Relaxed structures: F-43m HfPdSn(100) on R-3m AgScO2(01-12)

2 cells of HfPdSn(100) on 2 of AgScO2(01-12), with [001] along [2-1-10]; the film is strained by +2.5% and +1.6% in the plane and −1.7% along its normal. The learned potential PET-MAD placed the film on the substrate, for up to three pairs of terminations. DFT then relaxed up to 6 Å on each side of the interface, with the rest of the substrate held and the rest of the film rigid, and the same atoms of each slab alone.

The interface (14 Ag, 14 Hf, 28 O, 14 Pd, 14 Sc and 14 Sn atoms), relaxed in r2SCAN+rVV10:
98
Lattice="6.3988 0 0 0 6.4604 0 0 0 53.76" pbc="T T F"
O 3.198 3.623 7.288
O 6.398 3.623 7.288
Ag 3.199 1.649 7.868
Ag 6.398 1.649 7.868
Sc 1.601 4.682 7.878
Sc 4.8 4.682 7.878
O 0 6.079 8.314
O 3.2 6.079 8.314
O 1.6 4.469 9.892
O 4.8 4.469 9.892
Sc 0 5.757 10.398
Sc 3.199 5.757 10.398
Ag 1.601 2.486 10.474
Ag 4.8 2.486 10.474
O 1.601 0.5 11.009
O 4.8 0.5 11.009
O 0 5.272 12.468
O 3.199 5.272 12.468
Sc 1.6 0.061 13.059
Sc 4.799 0.061 13.059
Ag 0 3.292 13.059
Ag 3.199 3.292 13.059
O 0 1.311 13.65
O 3.199 1.311 13.65
O 1.6 6.064 15.123
O 4.799 6.064 15.123
Sc 0 0.854 15.714
Sc 3.199 0.854 15.714
Ag 1.6 4.084 15.714
Ag 4.799 4.084 15.714
O 1.6 2.103 16.305
O 4.799 2.103 16.305
O 0 0.396 17.778
O 3.199 0.396 17.778
Sc 1.6 1.646 18.369
Sc 4.799 1.646 18.369
Ag 0 4.876 18.369
Ag 3.199 4.876 18.369
O 0 2.896 18.96
O 3.199 2.896 18.96
O 1.59 1.173 20.403
O 4.814 1.165 20.416
Sc 0.006 2.415 21.013
Sc 3.204 2.421 21.016
Ag 4.761 5.649 21.149
Ag 1.623 5.652 21.089
O 1.592 3.648 21.717
O 4.812 3.627 21.762
O 3.171 1.806 22.902
O 0.055 1.856 23.039
Ag 0.083 6.189 23.523
Sc 4.801 2.863 23.712
Sc 1.623 3.002 23.707
Ag 2.915 6.046 23.703
O 6.332 4.21 24.552
O 3.221 2.906 25.049
Pd 4.713 0.308 25.542
Hf 0.014 4.904 26.456
Sn 2.991 5.191 26.748
Sn 0.019 1.881 26.791
Hf 3.07 2.081 26.79
Pd 4.74 3.581 28.288
Pd 1.538 0.326 28.385
Sn 6.337 5.172 29.825
Sn 3.147 1.958 29.887
Hf 6.33 1.957 29.868
Hf 3.153 5.176 29.866
Pd 4.741 0.334 31.417
Pd 1.542 3.564 31.417
Hf 3.141 1.949 32.965
Sn 6.341 1.949 32.965
Sn 3.141 5.179 32.965
Hf 6.341 5.179 32.965
Pd 1.542 0.334 34.514
Pd 4.741 3.564 34.514
Sn 3.141 1.949 36.062
Hf 6.341 1.949 36.062
Hf 3.141 5.179 36.062
Sn 6.341 5.179 36.062
Pd 4.741 0.334 37.61
Pd 1.542 3.564 37.61
Hf 3.141 1.949 39.158
Sn 6.341 1.949 39.158
Sn 3.141 5.179 39.158
Hf 6.341 5.179 39.158
Pd 1.542 0.334 40.706
Pd 4.741 3.564 40.706
Sn 3.136 1.948 42.228
Sn 6.342 5.185 42.229
Hf 6.336 1.953 42.255
Hf 3.144 5.176 42.254
Pd 4.737 0.336 43.767
Pd 1.539 3.568 43.767
Hf 3.151 1.966 45.246
Hf 6.319 5.158 45.249
Sn 6.206 2.083 45.488
Sn 3.268 5.045 45.491
Pd 1.536 0.335 46.535

The strained slab of F-43m HfPdSn(100) alone (14 Hf, 14 Pd and 14 Sn atoms), relaxed in r2SCAN+rVV10:
42
Lattice="6.3988 0 0 0 6.4604 0 0 0 34.56" pbc="T T F"
Pd 4.739 0.344 6.76
Sn 0.054 2.074 7.868
Sn 3.028 5.073 7.869
Hf 3.125 1.979 8.079
Hf 6.357 5.171 8.079
Pd 1.541 0.344 9.58
Pd 4.742 3.574 9.581
Sn 3.143 1.958 11.11
Hf 6.343 1.961 11.081
Hf 3.14 5.189 11.081
Sn 6.339 5.192 11.11
Pd 4.741 0.345 12.635
Pd 1.542 3.576 12.635
Hf 3.141 1.96 14.183
Sn 6.341 1.96 14.183
Sn 3.141 5.191 14.183
Hf 6.341 5.191 14.183
Pd 1.542 0.345 15.732
Pd 4.741 3.576 15.732
Sn 3.141 1.96 17.28
Hf 6.341 1.96 17.28
Hf 3.141 5.191 17.28
Sn 6.341 5.191 17.28
Pd 4.741 0.345 18.828
Pd 1.542 3.576 18.828
Hf 3.141 1.96 20.376
Sn 6.341 1.96 20.376
Sn 3.141 5.191 20.376
Hf 6.341 5.191 20.376
Pd 1.542 0.345 21.924
Pd 4.741 3.576 21.924
Sn 3.136 1.96 23.445
Sn 6.342 5.196 23.447
Hf 6.336 1.965 23.473
Hf 3.144 5.188 23.472
Pd 4.737 0.348 24.985
Pd 1.539 3.579 24.984
Hf 3.151 1.978 26.464
Hf 6.319 5.17 26.467
Sn 6.206 2.095 26.706
Sn 3.268 5.057 26.709
Pd 1.536 0.347 27.753
